Relaxed surfaces of HfNiLi4O6 (C2)

Miller indices refer to the conventional cell with roughly a = 5.2 Å, b = 8.7 Å, c = 5.2 Å, beta = 112.3°. A slab's termination, or an adsorbate's site, needn't be the most stable one. Unless it was free, the lattice is the bulk crystal's, which may come from another functional.

A (131) slab (6 Hf, 24 Li, 6 Ni and 36 O atoms), relaxed in r2SCAN with the first 36 atoms held:
72
Lattice="6.4042 0 0 2.6721 8.1037 0 0 0 27.0449" pbc="T T F"
Li 4.977 0.47 11.346
Hf 3.749 3.166 11.329
Li 6.358 4.508 11.3
O 6.971 6.606 11.31
O 0.52 0.035 11.37
O 2.89 1.281 11.436
Ni 1.084 1.844 11.419
O 5.663 2.436 11.374
O 1.723 3.628 11.388
Li 2.47 5.879 11.366
Li 5.017 7.241 11.401
O 4.292 5.156 11.555
O 1.116 1.843 13.338
Li 3.175 7.848 13.327
Li 3.019 1.116 13.394
Li 5.566 2.478 13.429
O 3.741 3.375 13.398
Li 1.794 3.811 13.374
Ni 4.305 5.185 13.446
O 2.48 5.777 13.402
Hf 6.971 6.507 13.357
O 4.945 6.969 13.415
O 6.111 4.622 13.463
O 4.841 0.393 13.582
O 3.029 1.013 15.429
Hf 1.115 1.744 15.384
O 5.494 2.206 15.443
Li 3.724 3.085 15.355
Li 6.24 4.457 15.421
O 4.337 5.184 15.365
O 6.962 6.716 15.425
Li 5.016 7.152 15.401
Ni 4.854 0.421 15.473
Li 2.383 5.818 15.456
O 2.928 7.962 15.49
O 1.658 3.734 15.609
O 6.584 4.368 8.181
Li 4.319 5.121 9.089
O 4.946 0.316 9.173
Li 5.634 2.668 9.16
Li 1.842 3.803 9.196
O 5.096 7.25 9.23
Li 3.197 1.258 9.272
O 3.78 3.276 9.336
O 6.283 4.932 9.42
O 2.33 6.086 9.362
Ni 6.921 6.66 9.392
Hf 3.203 7.942 9.397
O 1.073 1.83 9.506
Li 5.505 2.446 17.305
Li 6.915 6.372 17.281
Li 2.961 0.979 17.42
Hf 4.311 5.188 17.444
O 4.906 0.404 17.496
O 1.09 1.903 17.487
O 6.205 4.341 17.498
O 4.895 7.123 17.472
Li 3.189 7.976 17.451
O 3.486 3.216 17.629
Ni 1.637 3.733 17.551
O 2.264 5.528 17.559
Hf 4.892 0.082 19.407
Li 1.33 1.666 19.42
O 1.536 3.664 19.43
Li 3.23 2.939 19.5
Li 6.297 4.678 19.474
O 4.331 5.427 19.547
Li 2.368 5.425 19.557
O 6.742 6.493 19.669
Ni 4.915 7.206 19.661
O 3.125 7.998 19.735
O 3.133 0.962 19.795

A (10-1) slab (5 Hf, 20 Li, 5 Ni and 30 O atoms), relaxed in r2SCAN:
60
Lattice="5.7166 0 0 0 8.6316 0 0 0 24.0053" pbc="T T F"
O 1.347 0.676 7.528
Li 2.87 2.127 7.63
Li 5.677 4.986 7.581
Li 5.659 2.141 7.704
O 4.137 3.817 7.661
O 4.231 6.43 7.665
O 1.541 3.791 7.819
Ni 2.903 5.099 7.838
O 1.478 6.443 7.779
Hf 0.033 7.878 7.772
Li 2.844 7.957 7.847
O 4.277 0.729 7.929
Li 1.517 0.708 9.614
O 2.896 5.052 9.648
Ni 4.328 0.78 9.839
O 5.705 2.103 9.796
Hf 1.444 3.495 9.846
Li 4.331 3.621 9.794
O 5.677 8.049 9.752
O 2.958 2.104 9.912
Li 1.455 6.424 9.863
Li 4.375 6.369 9.855
O 2.999 8.078 9.934
O 0.07 5.025 10.116
O 4.398 0.716 11.721
O 1.476 3.765 11.909
O 1.51 6.427 11.943
Li 0.127 2.02 12.003
Li 2.985 2.124 12.003
Li 2.985 5.01 12.003
Ni 0.127 5.086 12.003
Hf 2.985 7.857 12.003
Li 0.127 7.952 12.003
O 4.495 3.765 12.097
O 4.461 6.427 12.062
O 1.573 0.716 12.285
O 0.184 5.025 13.889
O 3.012 2.104 14.093
Li 4.515 6.424 14.142
O 2.972 8.078 14.072
Ni 1.643 0.78 14.167
O 0.266 2.103 14.209
Hf 4.527 3.495 14.159
Li 1.64 3.621 14.212
Li 1.596 6.369 14.151
O 0.294 8.049 14.253
Li 4.454 0.708 14.391
O 3.075 5.052 14.358
O 1.694 0.729 16.077
O 4.43 3.791 16.186
Ni 3.068 5.099 16.167
O 4.493 6.443 16.226
Hf 0.221 7.878 16.233
Li 3.127 7.957 16.158
Li 0.312 2.141 16.302
O 1.833 3.817 16.344
O 1.74 6.43 16.341
Li 3.101 2.127 16.375
Li 0.294 4.986 16.424
O 4.624 0.676 16.477

A (131) slab (6 Hf, 24 Li, 6 Ni and 36 O atoms), relaxed in r2SCAN with the first 24 atoms held:
72
Lattice="6.4042 0 0 2.6721 8.1037 0 0 0 25.3912" pbc="T T F"
O 0.52 0.035 11.625
Li 4.977 0.47 11.601
O 5.663 2.436 11.629
Hf 3.749 3.166 11.584
O 1.723 3.628 11.643
Li 6.358 4.508 11.555
Li 2.47 5.879 11.621
O 6.971 6.606 11.565
O 2.89 1.281 11.69
Ni 1.084 1.844 11.673
Li 5.017 7.241 11.656
O 4.292 5.156 11.809
Li 3.019 1.116 13.648
O 1.116 1.843 13.592
Li 1.794 3.811 13.628
Hf 6.971 6.507 13.611
Li 3.175 7.848 13.582
Li 5.566 2.478 13.683
O 3.741 3.375 13.652
O 6.111 4.622 13.718
Ni 4.305 5.185 13.701
O 2.48 5.777 13.656
O 4.945 6.969 13.67
O 4.841 0.393 13.837
Li 1.276 1.8 7.429
Li 5.003 0.65 7.538
O 3.159 1.472 7.513
O 1.815 3.792 7.509
O 4.324 4.958 7.475
Li 2.641 5.998 7.501
Li 5.215 7.654 7.539
O 3.258 8.054 7.546
O 5.47 2.682 7.619
Hf 6.342 4.574 7.642
Ni 3.664 3.183 7.694
O 6.905 6.555 7.684
O 3.735 3.269 9.524
Li 4.352 5.268 9.549
Hf 3.211 7.922 9.514
O 4.892 0.273 9.592
Li 3.11 1.126 9.554
Li 5.649 2.446 9.596
Li 1.76 3.804 9.636
O 6.343 4.77 9.585
O 2.344 6.025 9.629
Ni 6.941 6.611 9.628
O 5.137 7.197 9.597
O 1.076 1.816 9.784
O 4.332 5.158 15.62
Ni 4.851 0.417 15.748
O 3.029 1.019 15.689
Hf 1.104 1.693 15.678
O 5.497 2.207 15.707
Li 3.733 3.033 15.658
Li 6.252 4.45 15.677
Li 2.391 5.915 15.724
O 6.968 6.697 15.671
O 2.925 7.945 15.75
O 1.676 3.748 15.835
Li 5.042 7.179 15.751
O 4.871 0.398 17.596
Ni 1.69 3.817 17.639
Hf 4.39 5.157 17.593
O 1.141 2.032 17.7
Li 5.513 2.267 17.721
O 6.271 4.393 17.722
Li 6.958 6.598 17.667
Li 2.976 0.906 17.809
O 3.44 3.282 17.825
O 2.334 5.562 17.774
Li 2.948 7.731 17.766
O 4.821 7.045 17.86

A (110) slab (6 Hf, 24 Li, 6 Ni and 36 O atoms), relaxed in r2SCAN with the first 26 atoms held:
72
Lattice="6.4042 0 0 0.0382 7.8152 0 0 0 27.6129" pbc="T T F"
Li 2.344 0.065 11.704
Li 5.566 3.973 11.704
O 1.116 3.383 11.956
O 4.337 7.291 11.956
Li 3.019 2.79 12.381
Li 6.24 6.698 12.381
O 4.841 2.27 12.917
O 1.658 6.177 12.917
Li 0.503 1.583 13.036
Li 3.724 5.491 13.036
O 2.272 0.877 13.567
O 5.494 4.785 13.567
Hf 4.298 0.452 13.757
Hf 1.115 4.36 13.757
O 3.029 3.758 14.174
O 6.25 7.666 14.174
Ni 4.854 3.275 14.519
Ni 1.671 7.183 14.519
O 0.256 2.803 14.825
O 3.477 6.711 14.825
Li 2.343 2.064 15.17
Li 5.565 5.971 15.17
O 4.29 1.704 15.416
O 1.107 5.611 15.416
Li 6.115 0.953 15.909
Li 2.932 4.86 15.909
Li 1.946 2.535 7.683
O 3.745 2.256 7.922
O 0.8 6.131 7.908
Li 2.57 5.751 8.203
Li 5.436 1.57 8.295
O 1.006 1.321 8.725
O 4.304 5.228 8.779
Li 6.359 4.646 8.875
Li 3.149 0.682 9.057
O 1.71 3.79 9.28
Hf 0.54 7.264 9.449
O 4.942 7.767 9.372
Hf 3.772 3.398 9.516
O 5.674 2.819 9.991
O 2.511 6.769 9.978
Ni 1.068 2.326 10.321
Ni 4.308 6.251 10.328
O 2.875 1.873 10.672
O 6.116 5.771 10.655
Li 1.796 5.024 10.901
Li 5.024 1.123 10.967
O 0.522 0.778 11.235
O 3.718 4.713 11.245
O 1.655 0.386 16.226
O 4.878 4.278 16.203
Li 0.346 3.662 16.547
Li 3.584 7.64 16.521
O 5.437 7.032 17.043
O 2.158 3.161 17.079
Li 4.278 2.463 17.234
Li 1.102 6.441 17.166
O 6.04 1.783 17.82
O 2.821 5.707 17.854
Hf 4.833 5.224 17.998
Hf 1.697 1.352 18.081
O 3.625 0.731 18.324
O 0.375 4.717 18.528
Ni 5.404 0.224 18.588
Ni 2.2 4.114 18.641
O 3.976 3.692 18.987
O 0.846 7.634 19.082
Li 6.092 3.018 19.33
Li 3.056 7.001 19.299
O 1.583 2.71 19.598
O 4.881 6.592 19.59
Li 0.24 6.119 19.9

A (11-1) slab (3 Hf, 12 Li, 3 Ni and 18 O atoms), relaxed in r2SCAN with the first 14 atoms held:
36
Lattice="5.0399 0 0 1.6931 5.4601 0 0 0 26.3425" pbc="T T F"
O 4.024 1.854 11.196
O 4.981 4.73 11.323
Ni 2.517 0.915 11.849
Li 3.427 3.626 11.816
O 1.766 2.596 12.393
O 2.683 5.401 12.483
Li 5.114 1.673 13.112
Hf 6.048 4.376 13.067
O 3.379 0.694 13.522
O 4.439 3.399 13.949
Li 2.773 2.399 14.323
Li 3.564 5.146 14.352
O 1.672 4.146 15.019
O 0.937 1.562 15.147
O 2.132 2.542 7.605
Li 0.664 1.468 7.987
Ni 1.425 4.046 8.276
O 4.213 0.323 8.561
O 4.935 3.155 8.702
Hf 3.32 2.056 9.193
Li 4.223 4.801 9.561
O 2.473 3.92 9.764
O 1.74 1.11 10.091
Li 0.106 0.159 10.577
Li 5.862 2.781 10.636
Ni 5.192 3.175 15.679
Li 4.49 0.441 15.792
O 4.432 4.851 16.201
O 3.66 2.262 16.275
Li 2.652 3.956 16.687
Hf 2.009 1.138 17.059
O 0.961 2.945 17.372
O 0.38 0.16 17.562
Li 4.56 1.828 18.132
Li 5.627 4.706 18.164
O 3.051 0.884 18.691
